Relaxed crystal structures

Li2Ni3TeO8 (C2/m), relaxed in r2SCAN+U:
{"group": "C2/m", "cell": {"a": 10.145, "b": 5.816, "c": 6.014, "beta": 125.47}, "sites": [["Li", "4i", 0.3717, 0, 0.5951], ["Ni", "2a", 0, 0, 0], ["Ni", "4e", 0.25, 0.25, 0], ["Te", "2c", 0, 0, 0.5], ["O", "4i", 0.2327, 0, 0.7294], ["O", "4i", 0.241, 0, 0.1862], ["O", "8j", 0.0135, 0.2296, 0.7475]]}

Cs4NiO2Br3 (P-1), relaxed in r2SCAN+U:
{"group": "P-1", "cell": {"a": 12.813, "b": 11.908, "c": 5.391, "alpha": 90.15, "beta": 89.5, "gamma": 114.96}, "sites": [["Ni", "2i", -0.0027, -0.0028, 0.25], ["O", "2i", 0.0918, -0.0075, 0.0101], ["O", "2i", 0.0906, -0.0108, 0.5046], ["Cs", "2i", 0.3152, 0.0141, 0.7528], ["Cs", "2i", 0.9417, 0.2701, 0.7469], ["Cs", "2i", 0.7508, 0.7546, 0.7425], ["Cs", "2i", 0.648, 0.384, 0.2505], ["Br", "2i", 0.4364, 0.3503, 0.7537], ["Br", "2i", 0.6378, 0.155, 0.7491], ["Br", "2i", 0.8744, 0.5459, 0.7537]]}

Cs4NiO2Br3 (C2/m), relaxed in r2SCAN+U:
{"group": "C2/m", "cell": {"a": 58.989, "b": 5.047, "c": 5.344, "beta": 89.67}, "sites": [["Ni", "4i", -0.0004, 0, 0.2497], ["O", "4i", 0.0207, 0, 0.0108], ["O", "4i", 0.0208, 0, 0.5057], ["Cs", "4i", 0.5374, 0, 0.2648], ["Cs", "4i", 0.093, 0, 0.7597], ["Cs", "4i", 0.658, 0, 0.2557], ["Cs", "4i", 0.2185, 0, 0.752], ["Br", "4i", 0.5978, 0, 0.2593], ["Br", "4i", 0.1559, 0, 0.7558], ["Br", "4i", 0.7197, 0, 0.2519]]}

Cs4NiO2Br3 (P-1), relaxed in r2SCAN+U:
{"group": "P-1", "cell": {"a": 20.288, "b": 7.101, "c": 5.385, "alpha": 89.43, "beta": 89.7, "gamma": 74.64}, "sites": [["Ni", "2i", 0.0013, 0.0004, 0.25], ["O", "2i", 0.023, 0.143, 0.0041], ["O", "2i", 0.0239, 0.1407, 0.5097], ["Cs", "2i", 0.0703, 0.4746, 0.2497], ["Cs", "2i", 0.1684, 0.9847, 0.7576], ["Cs", "2i", 0.3176, 0.3847, 0.2498], ["Cs", "2i", 0.4263, 0.8053, 0.7523], ["Br", "2i", 0.1917, 0.4675, 0.7494], ["Br", "2i", 0.2964, 0.9009, 0.2548], ["Br", "2i", 0.446, 0.2904, 0.7488]]}

Cs3NiO2(CO3) (P-1), relaxed in r2SCAN+U:
{"group": "P-1", "cell": {"a": 10.273, "b": 9.449, "c": 5.386, "alpha": 86.69, "beta": 87.69, "gamma": 121.96}, "sites": [["Ni", "2i", -0.003, -0.0019, 0.2504], ["O", "2i", 0.1228, 0.0101, -0.0157], ["O", "2i", 0.1214, 0.0072, 0.4773], ["Cs", "2i", 0.3936, 0.0607, 0.7177], ["Cs", "2i", 0.923, 0.3098, 0.7678], ["Cs", "2i", 0.6663, 0.6336, 0.7659], ["C", "2i", 0.6818, 0.3588, 0.2396], ["O", "2i", 0.788, 0.3306, 0.2951], ["O", "2i", 0.6934, 0.4971, 0.2889], ["O", "2i", 0.5636, 0.2477, 0.1332]]}

Cs3NiO2(CO3) (P-1), relaxed in r2SCAN+U:
{"group": "P-1", "cell": {"a": 14.787, "b": 6.105, "c": 5.417, "alpha": 104.14, "beta": 97.88, "gamma": 80.04}, "sites": [["Ni", "2i", 0.0005, -0.0016, 0.249], ["O", "2i", 0.0618, 0.1141, 0.0636], ["O", "2i", 0.0625, 0.1138, 0.5635], ["Cs", "2i", 0.1326, 0.4968, 0.4078], ["Cs", "2i", 0.2466, 1.0335, 0.8756], ["Cs", "2i", 0.4323, 0.7481, 0.3159], ["C", "2i", 0.339, 0.4538, 0.7347], ["O", "2i", 0.2737, 0.5103, 0.8846], ["O", "2i", 0.3461, 0.2608, 0.5681], ["O", "2i", 0.3973, 0.5942, 0.751]]}
